Relaxed point defects in YHf2AlO7 (Cmcm)

Each is one defect in a periodic cell, named by the atoms that it adds and removes. Nearby atoms may have rearranged, and its site needn't be the most stable one. Unless it was free, the lattice is the bulk crystal's, which may come from another functional.

One interstitial Cl atom (Al8ClHf16O56Y8, charge -1), loosely relaxed in r2SCAN:
89
Lattice="-7.1554 0 6.9349 -7.1554 0 -6.9349 0 -9.9017 6.9349" pbc="T T T"
O -7.126 -1.369 -5.295
Al -7.167 -4.939 -3.458
O -9.223 -1.258 -3.259
O -5.034 -1.27 -3.237
O -7.156 -4.162 -1.715
Hf -5.518 -2.676 -1.73
Hf -8.729 -2.621 -1.698
O -7.113 -1.43 -1.717
O -2.194 -1.224 -0.268
Al -10.878 -0.311 -0.264
O -5.771 -6.279 -0.172
O -8.64 -6.159 -0.229
O -11.921 -1.727 -0.227
O -4.976 -1.31 -0.218
O -9.25 -1.234 -0.197
Y -3.647 -4.979 0.015
Y -10.603 -4.865 0.042
Al -7.179 -4.923 0.018
O -5.721 -3.689 0.253
O -8.578 -3.615 0.266
O -7.077 -8.327 1.592
Hf -8.8 -7.178 1.715
O -10.766 -6.363 1.714
O -3.538 -3.408 1.723
Hf -12.365 -2.321 1.724
Hf -1.929 -2.204 1.714
O -10.795 -0.81 1.726
O -3.565 -0.72 1.741
O -7.221 -5.605 1.765
O -10.692 -3.474 1.803
Hf -5.185 -2.273 1.752
Hf -9.118 -2.163 1.808
O -7.113 -1.397 1.803
O -3.704 -6.085 1.906
Hf -5.608 -6.979 1.997
O -9.203 -8.618 3.131
O -12.874 -3.69 3.248
O -5.719 -3.7 3.243
O -1.379 -3.608 3.228
O -5.118 -8.576 3.282
O -8.586 -3.588 3.273
Y -7.096 -9.867 3.415
Al -10.617 -9.877 3.463
Al -3.633 -9.867 3.462
Y -10.769 -4.984 3.49
Al -7.24 -4.892 3.5
Y -3.336 -4.802 3.511
Y -6.803 -0.031 3.623
O -12.913 -6.214 3.687
O -8.675 -6.168 3.672
O -4.925 -1.332 3.735
O -9.316 -1.191 3.737
O -5.931 -6.217 3.833
O -1.483 -6.127 3.755
O -7.12 -8.487 5.097
Hf -2.071 -7.578 5.128
O -10.39 -9.211 5.193
O -3.66 -9.12 5.217
Hf -12.431 -7.624 5.206
Hf -9.047 -7.622 5.212
O -10.774 -6.462 5.167
O -3.693 -6.316 5.231
O -7.219 -4.224 5.228
O -10.747 -3.528 5.214
O -3.496 -3.473 5.229
Hf -5.557 -2.837 5.221
Hf -8.802 -2.67 5.212
Hf -5.268 -7.617 5.26
O -7.119 -1.557 5.263
O -12.657 -9.421 6.049
O -5.952 -6.362 6.739
O -8.793 -6.078 6.722
Al -3.627 -9.88 6.941
Y -0.286 -9.798 6.852
Y -7.072 -9.873 6.974
O -8.657 -8.499 7.047
Al -7.238 -4.961 6.97
O -5.071 -8.652 7.227
O -2.227 -8.559 7.159
O -5.725 -3.845 7.205
O -8.549 -3.574 7.185
Cl -11.066 -8.23 7.654
Hf -8.82 -7.251 8.652
Hf -5.592 -7.18 8.687
O -7.244 -5.706 8.695
O -7.151 -8.404 8.958
O -9.556 -8.467 10.126
O -4.9 -8.616 10.218
O -7.377 -8.3 11.986

One interstitial Cl atom (Al8ClHf16O56Y8, charge +1), loosely relaxed in r2SCAN:
89
Lattice="-7.1554 0 6.9349 -7.1554 0 -6.9349 0 -9.9017 6.9349" pbc="T T T"
O -7.165 -1.372 -5.151
O -4.597 -1.477 -3.204
O -9.425 -1.296 -3.244
O -7.107 -1.472 -1.916
O -7.168 -4.171 -1.786
Hf -8.756 -2.692 -1.806
Hf -5.485 -2.677 -1.769
O -5.846 -6.158 -0.36
O -8.649 -6.196 -0.252
O -2.157 -1.293 -0.268
O -9.169 -1.218 -0.347
O -5.037 -1.244 -0.271
O -12.083 -1.257 -0.186
Al -7.205 -4.882 -0.077
Y -7.087 -0.062 -0.072
Al -10.647 -0.038 -0.059
Y -7.132 -9.854 0.021
Y -10.71 -4.92 -0.013
O -8.612 -3.654 0.156
O -5.724 -3.653 0.202
Hf -5.654 -6.954 1.482
Hf -8.842 -7.155 1.705
O -3.642 -6.364 1.679
O -10.783 -6.349 1.718
O -7.226 -5.586 1.679
O -10.699 -3.485 1.704
O -3.567 -3.484 1.719
Hf -9.015 -2.322 1.684
Hf -5.193 -2.282 1.708
Hf -1.956 -2.261 1.689
O -7.108 -1.447 1.694
O -10.481 -0.854 1.696
O -3.604 -0.761 1.701
O -7.182 -8.299 1.758
Hf -12.293 -2.235 1.771
Cl -4.874 -9.047 2.579
O -9.454 -8.578 3.167
O -12.865 -3.672 3.203
O -8.589 -3.71 3.227
O -5.7 -3.698 3.24
O -1.42 -3.646 3.18
Al -0.024 -4.925 3.434
Y -7.677 -9.833 3.457
Al -7.165 -4.962 3.46
Y -3.632 -4.978 3.452
Y -10.743 -4.915 3.454
Y -7.086 -0.013 3.451
O -5.698 -6.315 3.592
Al -10.36 -0.236 3.573
O -12.919 -6.221 3.662
O -8.598 -6.239 3.693
O -1.51 -6.21 3.681
O -8.999 -1.327 3.695
O -5.055 -1.272 3.685
O -5.736 -8.996 3.947
O -3.506 -9.145 5.145
Hf -12.393 -7.63 5.139
O -10.755 -9.14 5.175
Hf -1.959 -7.639 5.185
O -10.805 -6.369 5.198
O -3.628 -6.434 5.212
O -7.123 -4.213 5.204
O -10.662 -3.523 5.207
O -3.56 -3.522 5.174
Hf -8.702 -2.724 5.205
Hf -5.499 -2.685 5.226
Hf -9.189 -7.581 5.262
O -7.093 -1.474 5.296
O -7.345 -8.391 5.366
Hf -5.278 -7.56 5.358
O -8.646 -6.173 6.71
O -5.769 -6.18 6.734
Al -3.562 -9.899 6.905
Y -10.609 -4.903 6.916
Al -7.154 -4.914 6.963
O -12.262 -8.544 7.071
O -9.457 -8.552 7.218
O -4.97 -8.59 7.159
O -2.123 -8.63 7.167
O -8.563 -3.662 7.173
O -5.712 -3.641 7.182
O -7.167 -8.432 8.588
Hf -8.807 -7.234 8.667
Hf -5.577 -7.181 8.684
O -7.198 -5.706 8.665
O -9.205 -8.673 10.173
O -5.076 -8.625 10.153
Al -3.677 -9.899 10.373
O -7.176 -8.463 12.115

One interstitial Cl atom (Al8ClHf16O56Y8, atomic moments summing to 0.9 μB), loosely relaxed in r2SCAN:
89
Lattice="-7.1554 0 6.9349 -7.1554 0 -6.9349 0 -9.9017 6.9349" pbc="T T T"
O -7.167 -1.373 -5.216
O -9.336 -1.268 -3.295
O -5.06 -1.22 -3.269
O -7.172 -4.159 -1.774
Hf -8.812 -2.66 -1.823
Hf -5.633 -2.608 -1.719
O -7.227 -1.377 -1.742
O -9.446 -1.221 -0.396
O -5.636 -6.157 -0.325
O -12.225 -1.229 -0.262
O -5.046 -1.189 -0.253
O -8.519 -6.187 -0.214
O -2.131 -1.216 -0.232
Y -10.679 -4.877 0.007
Al -7.11 -4.927 -0.038
O -8.681 -3.589 0.107
O -5.859 -3.567 0.244
Hf -9.201 -1.993 1.441
Hf -5.447 -7.207 1.636
O -3.56 -3.447 1.607
O -7.194 -1.339 1.638
O -7.101 -8.407 1.68
O -3.511 -6.363 1.665
O -6.99 -5.753 1.705
O -10.716 -3.335 1.749
Hf -5.203 -2.254 1.703
Hf -12.383 -2.2 1.702
Hf -1.954 -2.214 1.722
O -3.593 -0.728 1.698
O -10.79 -0.631 1.664
Hf -8.704 -7.17 1.755
O -10.68 -6.295 1.772
Cl -8.333 -3.703 2.87
O -9.267 -8.613 3.201
O -4.979 -8.613 3.194
O -5.559 -3.715 3.211
O -1.459 -3.661 3.196
O -12.917 -3.623 3.201
Y -7.084 -9.83 3.431
Y -3.514 -4.926 3.409
Al -0.015 -4.923 3.436
Y -7.211 -0.007 3.434
Al -6.831 -5.144 3.531
Y -10.973 -4.865 3.48
O -9.32 -1.273 3.62
O -5.064 -1.25 3.645
O -8.266 -6.363 3.728
O -5.465 -6.254 3.655
O -12.875 -6.178 3.68
O -1.405 -6.21 3.675
O -9.402 -4.569 5.019
O -10.743 -9.152 5.138
Hf -12.339 -7.647 5.13
O -10.708 -6.526 5.091
O -3.54 -9.118 5.186
O -7.05 -8.429 5.179
Hf -9.063 -7.656 5.171
Hf -5.103 -7.623 5.184
Hf -1.907 -7.604 5.199
O -3.5 -6.377 5.232
O -6.972 -4.225 5.172
O -3.577 -3.499 5.155
Hf -5.512 -2.674 5.169
O -7.166 -1.476 5.163
O -10.897 -3.229 5.279
Hf -8.824 -2.626 5.284
O -8.534 -6.236 6.706
O -5.671 -6.217 6.682
Al -10.78 -9.832 6.848
Y -10.586 -4.965 6.829
Al -3.55 -9.851 6.933
Y -6.963 -9.794 6.907
Al -7.087 -4.922 6.919
O -12.168 -8.584 7.084
O -9.275 -8.618 7.129
O -4.953 -8.578 7.165
O -2.114 -8.577 7.162
O -5.639 -3.661 7.175
O -8.438 -3.586 7.21
O -7.107 -8.384 8.65
Hf -8.739 -7.199 8.637
Hf -5.489 -7.159 8.646
O -7.118 -5.678 8.647
O -4.988 -8.583 10.115
O -9.267 -8.609 10.15
Al -10.728 -9.875 10.374
Al -3.582 -9.875 10.352
O -7.147 -8.468 12.097
Y -7.155 -9.883 13.834
